Relaxed structures: InAs/In0.125Al0.375Ga0.5As0.1875Sb0.8125 on InP(001)

Each layer is strained to the substrate's lattice, and an alloy is one quasirandom cell.

Bulk In0.125Al0.375Ga0.5As0.1875Sb0.8125, strained in its (001) plane (6 Al, 3 As, 8 Ga, 2 In and 13 Sb atoms), relaxed in r2SCAN+rVV10:
32
Lattice="8.3226 0 0 0 8.3226 0 0 0 12.5699" pbc="T T T"
Al 8.312 0.129 0.683
Ga 8.295 4.081 0.711
Al 4.193 0.03 0.798
Al 4.201 4.137 0.804
Sb 2.049 4.197 2.281
Sb 2.052 8.277 2.289
Sb 6.292 0.056 2.409
Sb 6.29 4.106 2.391
Ga 2.054 6.233 3.897
Ga 6.263 6.22 3.925
In 1.986 2.078 4.03
Ga 6.35 2.102 4.057
Sb 0.011 6.22 5.513
Sb 4.14 6.202 5.5
Sb 4.25 2.094 5.582
As 8.24 2.097 5.608
Ga 8.276 0.071 6.987
Ga 0.041 4.081 7.069
Al 4.187 8.309 7.093
Ga 4.089 4.142 7.167
As 2.033 4.032 8.544
Sb 2.029 0.114 8.556
Sb 6.278 0.021 8.674
Sb 6.261 4.145 8.659
In 2.062 6.143 10.087
Al 1.969 2.183 10.189
Ga 6.271 6.236 10.187
Al 6.352 2.092 10.308
Sb 4.133 2.094 11.736
As 0.027 2.119 11.758
Sb 4.242 6.236 11.805
Sb 8.257 6.24 11.823

A superlattice of the two layers (9 Al, 28 As, 12 Ga, 27 In and 20 Sb atoms), relaxed in r2SCAN:
96
Lattice="8.3226 0 0 0 8.3226 0 0 0 37.7818" pbc="T T T"
In 8.299 0.041 0.77
In 8.296 4.125 0.76
In 4.176 4.224 0.837
In 4.172 8.265 0.843
As 2.055 0.003 2.362
As 2.054 4.162 2.353
As 6.259 4.182 2.397
As 6.258 8.305 2.4
In 2.082 2.084 3.945
In 2.052 6.242 3.941
In 6.234 2.083 3.954
In 6.266 6.242 3.991
As 0 2.082 5.526
As 4.156 2.082 5.53
As 4.146 6.242 5.515
As 0.012 6.242 5.565
In 0.002 0.011 7.118
In 0.002 4.151 7.119
In 4.158 4.167 7.103
In 4.158 8.318 7.102
As 2.084 0.001 8.688
As 6.237 0 8.686
As 2.084 4.159 8.688
As 6.237 4.161 8.685
In 2.084 2.08 10.262
In 6.24 2.081 10.265
In 2.081 6.241 10.262
In 6.243 6.241 10.264
As 0.005 2.081 11.839
As 4.159 2.08 11.84
As 0.003 6.239 11.841
As 4.16 6.241 11.838
In 0.01 -0.001 13.415
In 4.157 0 13.412
In 0.012 4.159 13.42
In 4.155 4.159 13.414
As 6.243 0.004 14.976
As 2.087 4.163 15.011
As 6.241 4.151 14.977
As 2.086 8.317 15.002
In 6.239 6.238 16.531
In 2.081 2.073 16.58
In 6.25 2.078 16.56
In 2.094 6.244 16.592
As 8.298 6.242 18.134
As 4.176 2.068 18.167
As 8.316 2.078 18.173
As 4.198 6.246 18.174
Al 4.205 0.002 19.528
Al 4.19 4.151 19.491
Ga 8.31 4.182 19.506
Al 8.292 8.297 19.5
Sb 2.082 4.212 21.04
Sb 2.075 8.251 21.043
Sb 6.258 4.143 21.122
Sb 6.263 0.005 21.189
Ga 2.087 6.232 22.668
Ga 6.232 6.201 22.718
In 1.987 2.07 22.758
Ga 6.35 2.109 22.761
Sb 4.258 2.097 24.31
As 8.235 2.1 24.329
Sb 0.017 6.216 24.253
Sb 4.136 6.2 24.301
Ga 8.273 0.076 25.716
Al 4.19 0.005 25.845
Ga 0.04 4.079 25.805
Ga 4.087 4.124 25.925
Sb 2.023 0.119 27.294
As 2.028 4.026 27.284
Sb 6.284 0.025 27.417
Sb 6.266 4.144 27.401
In 2.064 6.141 28.821
Al 1.966 2.185 28.924
Ga 6.275 6.238 28.93
Al 6.355 2.096 29.046
As 0.029 2.127 30.485
Sb 4.131 2.105 30.462
Sb 4.24 6.236 30.545
Sb 8.262 6.235 30.565
Al 0.001 0.142 31.967
Ga 8.292 4.072 32.025
Al 4.18 0.042 32.089
Al 4.203 4.135 32.115
Sb 2.049 4.185 33.592
Sb 2.048 8.304 33.591
Sb 6.294 0.083 33.663
Sb 6.287 4.092 33.711
Ga 2.047 6.243 35.173
Ga 6.27 6.26 35.167
In 1.989 2.082 35.373
Ga 6.344 2.072 35.38
Sb 4.158 6.248 36.713
Sb 8.319 6.25 36.768
Sb 4.257 2.08 36.92
As 8.23 2.078 36.926
